Relaxed structures from a DFT study of N on O's site in amorphous In-Ga-Zn oxide (In:Ga:Zn = 5:1:3)

They can include metastable forms and reference structures, such as a clean host or a free molecule. Learned potentials proposed many of the starting structures, and made any amorphous part.

A periodic cell (Ga8In40NO95Zn24, charge -1), relaxed in HSE06:
168
Lattice="12.9703 0 0 0 12.9703 0 0 0 12.9703" pbc="T T T"
O 11.746 9.652 0.033
In 3.701 5.049 0.146
Ga 4.86 8.325 0.055
O 7.751 0.935 0.239
O 3.369 2.9 0.276
O 10.809 3.517 0.261
O 3.483 9.486 0.328
O 12.753 12.207 0.536
O 5.505 12.006 0.735
In 6.195 2.886 0.774
Zn 0.856 0.746 0.888
In 9.18 2.285 0.888
O 9.189 11.268 0.905
O 0.956 7.81 1.004
O 5.549 4.897 1.264
O 9.866 8.074 1.276
O 0.753 2.63 1.517
In 7.243 6.235 1.523
In 7.428 12.248 1.452
In 11.02 12.225 1.573
O 5.702 7.818 1.654
Zn 12.101 3.724 1.823
O 12.299 5.689 1.756
O 9.275 5.466 1.909
In 12.733 9.386 1.862
O 10.447 1.122 2.007
O 2.515 0.444 2.157
O 3.012 5.014 2.213
Zn 3.027 9.399 2.208
O 5.107 1.861 2.288
In 2.865 2.733 2.314
O 7.776 2.987 2.348
In 9.25 9.706 2.353
O 1.408 10.41 2.425
In 4.436 12.586 2.364
In 1.242 6.364 2.605
In 10.646 6.825 2.841
O 7.377 10.473 2.888
O 11.12 10.589 2.88
O 2.9 7.618 3.129
In 4.7 6.087 3.166
Zn 5.836 9.229 3.157
O 7.853 0.208 3.276
O 4.327 10.558 3.254
O 12.411 7.922 3.399
In 1.391 12.138 3.42
O 11.116 3.42 3.539
In 9 4.303 3.62
O 6.906 5.792 3.582
O 12.479 12.907 3.561
Zn 11.241 1.522 3.785
In 6.702 1.861 3.811
O 9.221 8.251 3.811
O 0.871 4.894 4.06
O 5.172 0.008 4.274
O 2.814 2.729 4.384
O 5.281 7.86 4.495
Zn 12.034 4.708 4.714
O 10.24 5.754 4.681
In 7.807 11.745 4.704
O 8.282 3.01 5.005
Ga 2.295 4.386 5.089
O 3.794 5.51 5.076
In 11.578 11.71 5.056
O 2.565 12.345 5.096
Zn 6.926 6.976 5.168
In 3.186 7.83 5.177
Ga 12.744 8.467 5.157
O 0.182 10.268 5.163
In 3.834 1.23 5.45
O 9.662 10.822 5.443
In 4.591 11.182 5.364
Ga 9.501 8.944 5.452
O 10.835 0.786 5.578
O 5.741 2.28 5.652
O 1.126 7.381 5.662
O 6.555 10.444 5.651
O 11.105 8.28 6.09
O 3.164 9.795 6.08
Zn 9.334 1.93 6.312
Zn 6.973 3.792 6.285
O 8.136 0.077 6.37
O 8.081 8.14 6.383
O 12.189 5.247 6.573
In 1.562 11.214 6.562
O 6.536 5.626 6.659
In 10.507 6.399 6.84
O 1.865 4.435 6.904
O 12.704 12.121 6.958
O 5.024 12.555 6.996
O 2.903 1.269 7.222
O 3.358 7.223 7.181
Ga 7.085 9.559 7.208
In 6.518 1.011 7.281
Zn 11.842 1.014 7.334
In 4.517 5.58 7.301
Zn 9.28 11.939 7.436
O 7.832 2.596 7.588
In 1.321 6.438 7.622
O 10.628 2.726 7.771
Zn 2.621 2.97 8.009
In 12.406 3.812 8.027
O 9.208 5.401 8.038
O 4.497 3.706 8.056
In 3.385 9.114 8.117
O 5.543 9.423 8.093
O 8.56 10.311 8.089
O 0.391 2.03 8.181
O 1.212 8.52 8.244
O 2.679 11.305 8.375
O 10.619 12.753 8.535
In 7.363 6.17 8.607
In 3.879 0.141 8.689
Zn 12.239 11.572 8.747
O 10.992 7.561 8.89
In 9.032 3.404 9.109
O 5.373 6.686 9.103
O 12.807 5.506 9.152
O 5.814 1.14 9.274
In 9.64 9.069 9.347
O 2.493 5.634 9.423
O 7.81 7.97 9.55
In 5.326 3.179 9.846
O 7.172 4.332 9.753
In 12.926 8.496 9.828
Zn 5.617 8.629 9.849
O 11.553 10.077 9.769
O 3.011 1.807 9.858
Zn 11.032 6.028 10.027
O 0.571 12.207 10.13
Ga 10.328 0.493 10.237
In 0.794 1.395 10.165
O 8.823 1.527 10.221
O 3.638 9.183 10.153
Zn 4.024 6.248 10.408
In 2.441 10.918 10.47
O 10.196 4.407 10.611
Ga 1.141 5.324 10.621
O 11.735 1.508 10.685
O 0.468 3.529 10.886
O 3.984 12.237 10.981
In 7.133 0.791 11.138
O 0.658 7.107 11.174
O 4.864 4.635 11.303
O 1.007 9.782 11.346
O 7.199 11.729 11.268
Zn 11.545 3.225 11.429
O 9.308 9.209 11.475
O 10.455 12.126 11.474
Zn 6.797 5.015 11.598
Zn 7.685 8.05 11.56
In 12.371 11.212 11.684
In 3.621 1.243 11.835
O 5.565 1.998 11.818
O 6.008 9.12 11.789
Zn 5.451 11.109 11.913
Zn 8.896 11.106 11.888
O 11.029 6.677 12.022
O 1.591 1.145 12.121
O 3.809 6.999 12.254
Zn 2.053 8.329 12.352
O 1.623 5.148 12.521
N 7.8 6.413 12.478
O 7.916 3.605 12.649
In 9.527 5.169 12.649
Ga 10.525 8.366 12.587
Zn 1.355 3.199 12.669
Zn 12.901 6.43 12.945
